Relaxed structures from a DFT study of the gas-phase insertion MoO2F2 + SiCl2 → MoO2(SiCl2F)F

They can include metastable forms and fragments. Learned potentials proposed many of the starting structures.

A free molecule (2 Cl, 2 F, 1 Mo, 2 O and 1 Si atoms, singlet), relaxed in ωB97X-D3(BJ):
8
pbc="F F F"
Mo 0.807 0.918 -0.572
F 2.554 0.319 -0.519
F -2.287 -0.262 0.501
Si -0.782 -0.758 0.487
Cl -0.181 -1.072 2.4
Cl -0.679 -2.502 -0.544
O 0.117 1.084 -2.077
O 0.451 2.273 0.324

The reactants' complex (2 Cl, 2 F, 1 Mo, 2 O and 1 Si atoms, singlet), relaxed in ωB97X-D3(BJ):
8
pbc="F F F"
Mo -0.063 -0.382 0.927
F -0.95 0.693 2.107
F -0.925 -1.713 0.03
O 1.183 0.442 0.032
O 0.8 -1.28 2
Cl 0.754 -0.274 -2.773
Si 0.667 1.411 -1.529
Cl -1.466 1.103 -0.795
